Relaxed structures: P42/mbc SeO2(100) on Pna21 ZnSiN2(010)

2 cells of SeO2(100) on 3 of ZnSiN2(010), with [001] along [001]; the film is strained by −0.8% and −4.9% in the plane and +4.5% along its normal. The learned potential PET-MAD placed the film on the substrate, for up to three pairs of terminations. DFT then relaxed up to 6 Å on each side of the interface, with the rest of the substrate held and the rest of the film rigid, and the same atoms of each slab alone.

The interface (72 N, 80 O, 40 Se, 36 Si and 36 Zn atoms), relaxed in r2SCAN+rVV10:
264
Lattice="5.0186 0 0 0 15.6866 0 0 0 56" pbc="T T F"
N 3.021 2.119 7.387
N 3.021 7.348 7.387
N 3.021 12.576 7.387
Zn 4.898 2.077 7.68
Zn 4.898 7.306 7.68
Zn 4.898 12.535 7.68
N 0.799 0.33 7.786
N 0.799 5.558 7.786
N 0.799 10.787 7.786
Si 2.425 0.675 7.894
Si 2.425 5.904 7.894
Si 2.425 11.133 7.894
N 3.295 4.924 8.978
N 3.295 10.153 8.978
N 3.295 15.382 8.978
Zn 2.499 3.094 9.069
Si 0.018 4.845 9.142
Zn 2.499 8.323 9.069
Si 0.018 10.074 9.142
Zn 2.499 13.551 9.069
Si 0.018 15.302 9.142
N 0.479 3.181 9.317
N 0.479 8.41 9.317
N 0.479 13.639 9.317
N 0.472 0.561 10.558
N 0.472 5.79 10.558
N 0.472 11.019 10.558
Si 5.011 2.239 10.714
Si 5.011 7.468 10.714
Si 5.011 12.697 10.714
Zn 2.509 0.447 10.758
Zn 2.509 5.676 10.758
Zn 2.509 10.905 10.758
N 3.272 2.33 10.862
N 3.272 7.559 10.862
N 3.272 12.788 10.862
N 0.766 2.91 12.113
N 0.766 8.138 12.113
N 0.766 13.367 12.113
Si 2.505 2.994 12.267
Zn 0 4.793 12.274
Si 2.505 8.223 12.267
Zn 0 10.021 12.274
Si 2.505 13.451 12.267
Zn 0 15.25 12.274
N 2.985 4.665 12.438
N 2.985 9.894 12.438
N 2.985 15.123 12.438
N 2.985 2.051 13.663
N 2.985 7.28 13.663
N 2.985 12.509 13.663
Si 2.506 0.38 13.83
Zn 0 2.178 13.834
Si 2.506 5.609 13.83
Zn 0 7.407 13.834
Si 2.506 10.838 13.83
Zn 0 12.636 13.834
N 0.771 0.291 13.994
N 0.771 5.52 13.994
N 0.771 10.749 13.994
N 3.28 4.938 15.229
N 3.28 10.166 15.229
N 3.28 15.395 15.229
Zn 2.51 3.051 15.388
Si 5.015 4.849 15.393
Zn 2.51 8.28 15.388
Si 5.015 10.078 15.393
Zn 2.51 13.509 15.388
Si 5.015 15.307 15.393
N 0.476 3.178 15.56
N 0.476 8.407 15.56
N 0.476 13.636 15.56
N 0.476 0.563 16.785
N 0.476 5.792 16.785
N 0.476 11.021 16.785
Zn 2.51 0.436 16.957
Si 5.015 2.235 16.953
Zn 2.51 5.665 16.957
Si 5.015 7.463 16.953
Zn 2.51 10.894 16.957
Si 5.015 12.692 16.953
N 3.28 2.323 17.116
N 3.28 7.552 17.116
N 3.28 12.781 17.116
N 0.771 2.906 18.351
N 0.771 8.134 18.351
N 0.771 13.363 18.351
Si 2.506 2.994 18.515
Zn 0 4.792 18.511
Si 2.506 8.223 18.515
Zn 0 10.021 18.511
Si 2.506 13.452 18.515
Zn 0 15.25 18.511
N 2.985 4.665 18.682
N 2.985 9.894 18.682
N 2.985 15.123 18.682
N 2.989 2.043 19.908
N 2.991 7.281 19.907
N 2.979 12.512 19.905
Si 2.501 0.371 20.081
Zn 0.001 2.18 20.069
Si 2.514 5.618 20.079
Zn 0.003 7.42 20.081
Si 2.502 10.835 20.078
Zn 5.008 12.625 20.065
N 0.763 0.297 20.244
N 0.777 5.519 20.233
N 0.765 10.756 20.227
N 3.288 4.934 21.482
N 3.274 10.176 21.471
N 3.265 15.399 21.505
Zn 2.517 3.069 21.572
Si 0.008 4.869 21.635
Zn 2.518 8.291 21.643
Si 5.009 10.082 21.628
Zn 2.475 13.483 21.615
Si 5.005 15.292 21.628
N 0.481 3.178 21.8
N 0.478 8.41 21.777
N 0.443 13.628 21.781
N 0.491 0.565 23.036
N 0.514 5.812 23.024
N 0.47 11.03 23.018
Zn 2.499 0.448 23.236
Si 0.03 2.239 23.202
Si 0.031 7.496 23.219
Si 4.99 12.679 23.194
Zn 2.53 5.753 23.265
Zn 2.486 10.842 23.275
N 3.252 12.768 23.338
N 3.309 2.26 23.381
N 3.308 7.566 23.364
Si 2.451 3.297 24.416
N 0.73 13.416 24.537
N 0.818 2.979 24.557
N 0.818 8.183 24.559
Zn 4.94 4.807 24.657
Si 2.491 8.397 24.68
Zn 4.888 9.918 24.662
Si 2.396 13.394 24.655
Zn 0.042 15.251 24.696
N 3.061 4.706 24.952
N 2.999 9.968 24.957
N 2.977 15.051 25.036
O 3.13 7.384 25.973
O 2.914 12.888 26.201
O 0.108 0.797 26.36
Se 3.286 14.509 26.752
Se 0.297 2.214 27.153
O 4.401 5.8 27.479
O 1.918 5.689 27.612
Se 3.043 7.075 27.586
O 1.781 14.711 27.715
O 1.021 8.121 27.793
O 1.852 1.843 27.938
O 4.809 13.041 27.95
Se 0.959 9.764 28.137
O 4.267 1.765 28.605
Se 0.559 5.75 28.806
O 2.657 9.74 28.817
Se 0.967 13.618 28.914
Se 2.962 2.964 28.973
O 1.779 12.065 28.967
O 0.545 4.131 29.077
Se 3.42 11.213 29.506
O 0.089 9.784 29.578
O 3.224 5.994 30.105
O 3.341 13.994 30.094
O 2.723 2.593 30.528
O 3.151 11.063 31.12
Se 3.243 6.285 31.705
Se 3.268 14.152 31.697
O 2.002 7.585 31.79
O 4.499 7.57 31.789
O 0.725 12.936 31.848
O 1.991 15.435 31.798
O 4.487 15.478 31.846
O 0.745 5.095 31.879
Se 0.744 3.535 32.349
Se 0.744 11.379 32.349
Se 0.744 7.462 33.068
Se 0.744 15.305 33.068
O 0.741 1.176 33.527
O 0.741 9.019 33.527
O 1.998 3.674 33.64
O 4.507 3.673 33.638
O 1.998 11.517 33.64
O 4.507 11.516 33.638
Se 3.253 2.385 33.776
Se 3.253 10.228 33.776
O 3.252 7.091 34.33
O 3.252 14.934 34.33
O 3.255 2.229 35.404
O 3.255 10.072 35.404
Se 3.253 6.933 35.959
Se 3.253 14.776 35.959
O 1.998 5.647 36.093
O 4.506 5.645 36.094
O 1.998 13.49 36.093
O 4.506 13.489 36.094
O 0.741 0.292 36.206
O 0.741 8.136 36.206
Se 0.742 1.853 36.657
Se 0.742 9.697 36.657
Se 0.744 5.768 37.383
Se 0.744 13.612 37.383
O 0.745 4.207 37.823
O 0.745 12.05 37.823
O 1.997 1.739 37.946
O 4.508 1.742 37.949
O 1.997 9.582 37.946
O 4.508 9.585 37.949
Se 3.251 3.029 38.089
Se 3.251 10.872 38.089
O 3.254 6.118 38.616
O 3.254 13.961 38.616
O 3.249 3.186 39.717
O 3.249 11.03 39.717
Se 3.253 6.283 40.244
Se 3.253 14.126 40.244
O 1.996 7.568 40.387
O 4.513 7.566 40.386
O 1.996 15.411 40.387
O 4.513 15.409 40.386
O 0.743 5.097 40.526
O 0.743 12.94 40.526
Se 0.744 3.535 40.962
Se 0.744 11.379 40.962
Se 0.744 7.462 41.681
Se 0.744 15.305 41.681
O 0.741 1.176 42.14
O 0.741 9.019 42.14
O 1.999 3.664 42.247
O 4.504 3.663 42.242
O 1.999 11.507 42.247
O 4.504 11.507 42.242
Se 3.252 2.369 42.404
Se 3.252 10.213 42.404
O 3.245 6.988 42.993
O 3.245 14.831 42.993
O 3.257 2.199 44.019
O 3.257 10.043 44.019
Se 3.254 6.936 44.613
Se 3.254 14.779 44.613
O 0.757 0.206 44.811
O 0.757 8.049 44.811
O 2.043 5.6 44.905
O 4.486 5.613 44.873
O 2.043 13.443 44.905
O 4.486 13.457 44.873
Se 0.749 1.759 45.377
Se 0.749 9.602 45.377
Se 0.741 5.755 46.12
Se 0.741 13.599 46.12
O 2.005 1.549 46.605
O 4.499 1.542 46.588
O 0.735 4.218 46.649
O 2.005 9.392 46.605
O 4.499 9.385 46.588
O 0.735 12.061 46.649
Se 3.256 2.878 46.916
Se 3.256 10.721 46.916
O 3.264 2.955 48.5
O 3.264 10.799 48.5

The strained slab of P42/mbc SeO2(100) alone (80 O and 40 Se atoms), relaxed in r2SCAN+rVV10:
120
Lattice="5.0186 0 0 0 15.6866 0 0 0 36" pbc="T T F"
O 3.399 6.882 6.54
O 3.037 14.727 6.537
Se 3.349 6.824 8.123
Se 3.093 14.67 8.12
O 0.584 0.333 8.402
O 2.061 5.534 8.391
O 0.851 8.172 8.4
O 4.385 13.382 8.382
O 4.558 5.462 8.501
O 1.889 13.303 8.504
Se 0.659 1.873 8.914
Se 0.775 9.713 8.912
Se 0.844 5.703 9.664
Se 0.579 13.547 9.661
O 4.34 9.522 9.937
O 2.103 1.682 9.951
O 0.895 4.139 10.208
O 0.523 11.984 10.204
O 4.533 1.79 10.296
O 1.91 9.639 10.301
Se 3.221 3.059 10.409
Se 3.229 10.901 10.408
O 3.254 6.125 11.02
O 3.204 13.969 11.02
O 3.117 3.105 12.025
O 3.344 10.943 12.024
Se 3.233 6.319 12.633
Se 3.225 14.163 12.633
O 1.978 7.613 12.781
O 4.478 7.621 12.784
O 1.982 15.466 12.789
O 4.482 15.455 12.775
O 0.711 5.128 12.887
O 0.729 12.97 12.884
Se 0.719 3.561 13.342
Se 0.719 11.404 13.342
Se 0.719 7.487 14.061
Se 0.719 15.331 14.061
O 0.716 1.202 14.52
O 0.716 9.045 14.52
O 1.973 3.7 14.633
O 4.482 3.699 14.631
O 1.973 11.543 14.633
O 4.482 11.542 14.631
Se 3.228 2.41 14.769
Se 3.228 10.253 14.769
O 3.227 7.116 15.323
O 3.227 14.959 15.323
O 3.23 2.255 16.397
O 3.23 10.098 16.397
Se 3.229 6.958 16.952
Se 3.229 14.801 16.952
O 1.973 5.672 17.086
O 4.481 5.671 17.087
O 1.973 13.515 17.086
O 4.481 13.514 17.087
O 0.716 0.318 17.199
O 0.716 8.161 17.199
Se 0.717 1.879 17.65
Se 0.717 9.722 17.65
Se 0.719 5.794 18.377
Se 0.719 13.637 18.377
O 0.72 4.232 18.816
O 0.72 12.075 18.816
O 1.972 1.764 18.939
O 4.483 1.767 18.942
O 1.972 9.607 18.939
O 4.483 9.611 18.942
Se 3.226 3.054 19.082
Se 3.226 10.897 19.082
O 3.229 6.144 19.609
O 3.229 13.987 19.609
O 3.224 3.212 20.709
O 3.224 11.055 20.709
Se 3.228 6.308 21.236
Se 3.228 14.152 21.236
O 1.971 7.594 21.38
O 4.488 7.591 21.379
O 1.971 15.437 21.38
O 4.488 15.435 21.379
O 0.718 5.122 21.519
O 0.718 12.966 21.519
Se 0.719 3.561 21.955
Se 0.719 11.404 21.955
Se 0.719 7.487 22.674
Se 0.719 15.331 22.674
O 0.716 1.202 23.133
O 0.716 9.045 23.133
O 1.974 3.689 23.24
O 4.479 3.689 23.235
O 1.974 11.532 23.24
O 4.479 11.532 23.235
Se 3.228 2.395 23.397
Se 3.228 10.238 23.397
O 3.22 7.013 23.986
O 3.22 14.856 23.986
O 3.232 2.225 25.012
O 3.232 10.068 25.012
Se 3.229 6.961 25.606
Se 3.229 14.805 25.606
O 0.732 0.231 25.804
O 0.732 8.074 25.804
O 2.018 5.625 25.898
O 4.461 5.639 25.866
O 2.018 13.469 25.898
O 4.461 13.482 25.866
Se 0.724 1.785 26.37
Se 0.724 9.628 26.37
Se 0.716 5.781 27.113
Se 0.716 13.624 27.113
O 1.98 1.574 27.597
O 4.474 1.567 27.581
O 0.71 4.243 27.642
O 1.98 9.418 27.597
O 4.474 9.411 27.581
O 0.71 12.086 27.642
Se 3.231 2.903 27.909
Se 3.231 10.747 27.909
O 3.239 2.981 29.493
O 3.239 10.824 29.493

The interface (72 N, 80 O, 40 Se, 36 Si and 36 Zn atoms), relaxed in r2SCAN+rVV10:
264
Lattice="5.0186 0 0 0 15.6866 0 0 0 56" pbc="T T F"
N 0.751 2.886 7.286
N 0.751 8.115 7.286
N 0.751 13.344 7.286
Zn 4.914 4.562 7.598
Zn 4.914 9.791 7.598
Zn 4.914 15.019 7.598
N 3.003 4.673 7.671
N 3.003 9.901 7.671
N 3.003 15.13 7.671
Si 2.286 3.154 7.77
Si 2.286 8.383 7.77
Si 2.286 13.612 7.77
N 3.003 2.047 8.857
N 3.003 7.276 8.857
N 3.003 12.505 8.857
Si 2.498 0.385 9.028
Zn 5.012 2.131 8.964
Si 2.498 5.614 9.028
Zn 5.012 7.36 8.964
Si 2.498 10.843 9.028
Zn 5.012 12.589 8.964
N 0.764 0.284 9.202
N 0.764 5.513 9.202
N 0.764 10.742 9.202
N 3.273 4.958 10.451
N 3.273 10.187 10.451
N 3.273 15.416 10.451
Zn 2.506 3.071 10.639
Si 5.015 4.846 10.612
Zn 2.506 8.3 10.639
Si 5.015 10.075 10.612
Zn 2.506 13.529 10.639
Si 5.015 15.304 10.612
N 0.473 3.169 10.759
N 0.473 8.397 10.759
N 0.473 13.626 10.759
N 0.478 0.561 12.002
N 0.478 5.79 12.002
N 0.478 11.019 12.002
Zn 2.509 0.439 12.178
Si 0 2.233 12.159
Zn 2.509 5.668 12.178
Si 0 7.462 12.159
Zn 2.509 10.897 12.178
Si 0 12.691 12.159
N 3.28 2.323 12.326
N 3.28 7.552 12.326
N 3.28 12.781 12.326
N 0.771 2.906 13.56
N 0.771 8.134 13.56
N 0.771 13.363 13.56
Si 2.506 2.994 13.724
Zn 0 4.792 13.72
Si 2.506 8.223 13.724
Zn 0 10.021 13.72
Si 2.506 13.452 13.724
Zn 0 15.25 13.72
N 2.985 4.665 13.891
N 2.985 9.894 13.891
N 2.985 15.123 13.891
N 2.985 2.051 15.117
N 2.985 7.28 15.117
N 2.985 12.509 15.117
Si 2.506 0.38 15.284
Zn 0 2.178 15.288
Si 2.506 5.609 15.284
Zn 0 7.407 15.288
Si 2.506 10.838 15.284
Zn 0 12.636 15.288
N 0.771 0.291 15.448
N 0.771 5.52 15.448
N 0.771 10.749 15.448
N 3.28 4.938 16.682
N 3.28 10.166 16.682
N 3.28 15.395 16.682
Zn 2.51 3.051 16.842
Si 5.015 4.849 16.846
Zn 2.51 8.28 16.842
Si 5.015 10.078 16.846
Zn 2.51 13.509 16.842
Si 5.015 15.307 16.846
N 0.476 3.178 17.013
N 0.476 8.407 17.013
N 0.476 13.636 17.013
N 0.476 0.563 18.239
N 0.476 5.792 18.239
N 0.476 11.021 18.239
Zn 2.51 0.436 18.41
Si 5.015 2.235 18.406
Zn 2.51 5.665 18.41
Si 5.015 7.463 18.406
Zn 2.51 10.894 18.41
Si 5.015 12.692 18.406
N 3.28 2.323 18.57
N 3.28 7.552 18.57
N 3.28 12.781 18.57
N 0.767 2.884 19.819
N 0.772 8.139 19.796
N 0.768 13.363 19.813
Zn 0.003 10.01 19.945
Si 2.506 2.981 19.98
Zn 0.002 4.775 19.971
Si 2.506 8.216 19.964
Si 2.505 13.46 19.965
Zn 5.018 15.262 19.971
N 2.988 4.652 20.124
N 2.992 9.895 20.119
N 2.984 15.125 20.136
N 2.986 7.266 21.336
N 2.98 2.041 21.376
N 2.984 12.524 21.375
Si 2.496 0.375 21.535
Si 2.509 5.592 21.517
Zn 5.017 7.354 21.488
Si 2.509 10.842 21.496
Zn 5.015 12.629 21.525
Zn 0.004 2.175 21.574
N 0.759 0.241 21.718
N 0.774 5.483 21.691
N 0.776 10.762 21.661
N 3.292 4.945 22.924
N 3.299 10.168 22.884
N 3.266 15.351 22.938
Si 0.012 10.03 23.034
Si 0.009 4.852 23.143
Zn 2.518 8.267 23.08
Zn 2.464 13.539 23.084
Zn 2.506 3.104 23.173
N 0.498 8.389 23.163
Si 5.003 15.297 23.16
N 0.49 3.181 23.319
N 0.469 13.6 23.359
N 0.472 0.537 24.505
Zn 2.385 0.642 24.51
N 0.504 5.828 24.478
Zn 2.432 5.938 24.476
Si 4.913 7.422 24.491
Zn 2.463 10.784 24.546
N 0.502 10.911 24.461
Si 4.903 2.146 24.589
Si 4.992 12.529 24.597
N 3.256 2.268 24.747
N 3.287 7.614 24.757
N 3.232 12.662 24.768
O 0.768 8.183 25.818
O 0.583 2.814 26.063
O 0.137 12.901 26.271
Se 3.36 12.727 26.574
Se 0.52 9.464 26.832
O 3.051 11.08 26.814
O 1.741 1.018 27.644
O 4.277 1.102 27.598
Se 0.537 2.322 27.65
O 4.195 8.617 27.628
O 2.89 3.676 27.707
O 1.681 8.671 27.968
Se 2.961 5.231 28.157
Se 3.038 1.007 28.94
Se 3.087 9.077 28.962
O 4.405 5.045 29.19
O 3.084 15.11 29.196
O 4.336 12.399 29.368
O 1.825 5.168 29.563
O 3.129 7.572 29.609
Se 0.5 6.403 29.695
Se 0.447 13.534 29.679
O 0.42 1.457 30.242
O 0.422 9.328 30.268
O 0.362 6.371 31.311
O 0.358 14.006 31.27
Se 0.407 1.636 31.86
Se 0.404 9.498 31.886
O 1.651 2.937 32.02
O 4.171 2.932 32.011
O 1.654 10.793 32.019
O 4.169 10.786 32.023
O 2.913 0.449 32.089
O 2.902 8.311 32.175
Se 2.914 6.732 32.58
Se 2.914 14.575 32.58
Se 2.913 2.815 33.299
Se 2.913 10.659 33.299
O 2.911 4.373 33.758
O 2.911 12.216 33.758
O 1.658 6.87 33.869
O 4.168 6.871 33.871
O 1.658 14.713 33.869
O 4.168 14.714 33.871
Se 0.404 5.582 34.007
Se 0.404 13.425 34.007
O 0.403 2.444 34.561
O 0.403 10.288 34.561
O 0.406 5.426 35.635
O 0.406 13.269 35.635
Se 0.404 2.286 36.19
Se 0.404 10.13 36.19
O 1.657 0.999 36.325
O 4.167 1 36.324
O 1.657 8.842 36.325
O 4.167 8.844 36.324
O 2.91 3.489 36.437
O 2.91 11.332 36.437
Se 2.912 5.05 36.888
Se 2.912 12.894 36.888
Se 2.913 1.122 37.614
Se 2.913 8.965 37.614
O 2.915 7.403 38.054
O 2.915 15.247 38.054
O 1.659 4.939 38.18
O 4.167 4.936 38.176
O 1.659 12.782 38.18
O 4.167 12.779 38.176
Se 0.402 6.226 38.32
Se 0.402 14.069 38.32
O 0.405 1.472 38.847
O 0.405 9.315 38.847
O 0.4 6.383 39.947
O 0.4 14.227 39.947
Se 0.404 1.636 40.474
Se 0.404 9.48 40.474
O 1.664 2.92 40.617
O 4.166 2.922 40.618
O 1.664 10.763 40.617
O 4.166 10.765 40.618
O 2.913 0.45 40.757
O 2.913 8.294 40.757
Se 2.914 6.732 41.193
Se 2.914 14.575 41.193
Se 2.913 2.815 41.912
Se 2.913 10.659 41.912
O 2.911 4.373 42.371
O 2.911 12.216 42.371
O 1.655 6.86 42.473
O 4.169 6.86 42.478
O 1.655 14.704 42.473
O 4.169 14.704 42.478
Se 0.403 5.566 42.635
Se 0.403 13.41 42.635
O 0.396 2.341 43.224
O 0.396 10.184 43.224
O 0.408 5.396 44.25
O 0.408 13.239 44.25
Se 0.405 2.289 44.844
Se 0.405 10.133 44.844
O 2.926 3.402 45.042
O 2.926 11.246 45.042
O 1.637 0.967 45.104
O 4.212 0.954 45.136
O 1.637 8.81 45.104
O 4.212 8.797 45.136
Se 2.919 4.956 45.608
Se 2.919 12.799 45.608
Se 2.911 1.109 46.351
Se 2.911 8.952 46.351
O 1.65 4.739 46.819
O 4.174 4.746 46.835
O 1.65 12.582 46.819
O 4.174 12.589 46.835
O 2.904 7.415 46.88
O 2.904 15.258 46.88
Se 0.407 6.075 47.147
Se 0.407 13.918 47.147
O 0.415 6.152 48.731
O 0.415 13.996 48.731
